Relaxed structures: Fm-3m Ar(100) on P21/m V2O5(001)

5 cells of Ar(100) on 3 of V2O5(001), with [011] along [010]; the film is strained by +2.4% and −3.0% in the plane and +0.5% along its normal. The learned potential PET-MAD placed the film on the substrate, for up to three pairs of terminations. DFT then relaxed up to 6 Å on each side of the interface, with the rest of the substrate held and the rest of the film rigid, and the same atoms of each slab alone.

The interface (Ar35O90V36), relaxed in r2SCAN+rVV10:
161
Lattice="3.549 0 0 0 18.7446 0 0 0 53.76" pbc="T T F"
O 2.665 1.88 6.833
O 2.665 8.128 6.833
O 2.665 14.377 6.833
O 2.66 5.883 8.215
O 2.66 12.131 8.215
O 2.66 18.38 8.215
V 2.663 1.484 8.338
V 2.663 7.732 8.338
V 2.663 13.981 8.338
O 0.885 1.509 8.95
O 0.885 7.757 8.95
O 0.885 14.005 8.95
O 2.659 3.382 9.079
O 2.659 9.631 9.079
O 2.659 15.879 9.079
V 2.659 4.907 9.635
V 2.659 11.155 9.635
V 2.659 17.404 9.635
O 0.885 5.21 10.096
O 0.885 11.458 10.096
O 0.885 17.706 10.096
O 2.659 0.82 10.578
O 2.659 7.068 10.578
O 2.659 13.316 10.578
V 0.884 1.134 11.024
V 0.884 7.382 11.024
V 0.884 13.63 11.024
O 0.885 2.663 11.552
O 0.885 8.911 11.552
O 0.885 15.16 11.552
O 2.659 4.529 11.724
O 2.659 10.778 11.724
O 2.659 17.026 11.724
V 0.884 4.567 12.328
V 0.884 10.815 12.328
V 0.884 17.063 12.328
O 0.887 0.152 12.455
O 0.887 6.4 12.455
O 0.887 12.648 12.455
O 2.662 1.953 13.825
O 0.887 4.147 13.836
O 2.662 8.201 13.825
O 0.887 10.395 13.836
O 2.662 14.449 13.825
O 0.887 16.643 13.836
O 2.662 5.948 15.206
O 2.662 12.196 15.206
O 2.662 18.444 15.206
V 2.662 1.554 15.35
V 2.662 7.802 15.35
V 2.662 14.05 15.35
O 0.887 1.559 15.95
O 0.887 7.808 15.95
O 0.887 14.056 15.95
O 2.662 3.425 16.105
O 2.662 9.673 16.105
O 2.662 15.922 16.105
V 2.662 4.974 16.636
V 2.662 11.222 16.636
V 2.662 17.471 16.636
O 0.887 5.287 17.107
O 0.887 11.535 17.107
O 0.887 17.783 17.107
O 2.662 0.85 17.55
O 2.662 7.098 17.55
O 2.662 13.346 17.55
V 0.887 1.163 18.021
V 0.887 7.411 18.021
V 0.887 13.659 18.021
O 0.887 2.712 18.553
O 0.887 8.96 18.553
O 0.887 15.208 18.553
O 2.662 4.577 18.707
O 2.662 10.826 18.707
O 2.662 17.074 18.707
V 0.887 4.583 19.307
V 0.887 10.831 19.307
V 0.887 17.079 19.307
O 0.887 0.189 19.451
O 0.887 6.437 19.451
O 0.887 12.685 19.451
O 2.662 1.99 20.822
O 0.887 4.184 20.832
O 2.662 8.238 20.822
O 0.887 10.432 20.832
O 2.662 14.486 20.822
O 0.887 16.68 20.832
O 2.664 6.006 22.209
O 2.663 12.255 22.207
O 2.664 18.503 22.209
V 2.662 1.605 22.336
V 2.663 7.853 22.336
V 2.662 14.101 22.336
O 0.889 1.627 22.939
O 0.889 7.875 22.939
O 0.889 14.124 22.939
O 2.664 3.497 23.099
O 2.664 9.745 23.097
O 2.664 15.994 23.099
V 2.665 5.032 23.636
V 2.663 11.279 23.633
V 2.664 17.528 23.635
O 0.89 5.347 24.103
O 0.889 11.594 24.1
O 0.89 17.844 24.102
O 2.663 0.928 24.556
O 2.664 7.174 24.556
O 2.663 13.425 24.555
V 0.889 1.233 25.026
V 0.89 7.479 25.027
V 0.889 13.73 25.025
O 0.888 2.767 25.572
O 0.89 9.013 25.573
O 0.889 15.263 25.575
O 2.665 4.643 25.719
O 2.663 10.89 25.714
O 2.666 17.14 25.718
V 0.894 4.658 26.325
V 0.887 10.906 26.32
V 0.895 17.157 26.325
O 0.888 12.762 26.449
O 0.889 0.269 26.453
O 0.889 6.515 26.455
O 0.897 4.247 27.827
O 0.886 10.498 27.823
O 0.899 16.748 27.827
Ar 2.76 8.042 29.779
Ar 1.104 13.241 29.777
Ar 2.612 1.108 29.879
Ar 2.804 16.278 30.744
Ar 2.847 4.603 30.862
Ar 1.001 10.455 32.244
Ar 1.046 6.866 33.179
Ar 1.076 2.647 33.347
Ar 1.054 14.046 33.344
Ar 1.044 17.775 33.469
Ar 2.832 0.902 35.972
Ar 2.832 4.651 35.972
Ar 2.832 8.4 35.972
Ar 2.832 12.149 35.972
Ar 2.832 15.898 35.972
Ar 1.058 2.777 38.574
Ar 1.058 6.526 38.574
Ar 1.058 10.275 38.574
Ar 1.058 14.024 38.574
Ar 1.058 17.773 38.574
Ar 2.832 0.902 41.177
Ar 2.832 4.651 41.177
Ar 2.832 8.4 41.177
Ar 2.832 12.149 41.177
Ar 2.832 15.898 41.177
Ar 1.042 2.771 43.969
Ar 1.042 6.52 43.969
Ar 1.042 10.269 43.969
Ar 1.042 14.017 43.969
Ar 1.042 17.766 43.969
Ar 2.778 0.897 46.709
Ar 2.778 4.646 46.709
Ar 2.778 8.395 46.709
Ar 2.778 12.144 46.709
Ar 2.778 15.893 46.709

The strained slab of Fm-3m Ar(100) alone (Ar35), relaxed in r2SCAN+rVV10:
35
Lattice="3.549 0 0 0 18.7446 0 0 0 30.24" pbc="T T F"
Ar 2.781 0.824 7.018
Ar 2.773 4.577 7.023
Ar 2.797 8.324 7.027
Ar 2.776 12.074 7.032
Ar 2.808 15.812 7.032
Ar 1.023 2.695 9.766
Ar 1.058 6.444 9.763
Ar 1.031 10.192 9.755
Ar 1.057 13.96 9.776
Ar 1.067 17.699 9.76
Ar 2.864 0.831 12.485
Ar 2.864 4.58 12.485
Ar 2.864 8.329 12.485
Ar 2.864 12.078 12.485
Ar 2.864 15.826 12.485
Ar 1.089 2.705 15.087
Ar 1.089 6.454 15.087
Ar 1.089 10.203 15.087
Ar 1.089 13.952 15.087
Ar 1.089 17.701 15.087
Ar 2.864 0.831 17.69
Ar 2.864 4.58 17.69
Ar 2.864 8.329 17.69
Ar 2.864 12.078 17.69
Ar 2.864 15.826 17.69
Ar 1.073 2.699 20.482
Ar 1.073 6.448 20.482
Ar 1.073 10.197 20.482
Ar 1.073 13.946 20.482
Ar 1.073 17.695 20.482
Ar 2.81 0.825 23.222
Ar 2.81 4.574 23.222
Ar 2.81 8.323 23.222
Ar 2.81 12.072 23.222
Ar 2.81 15.821 23.222
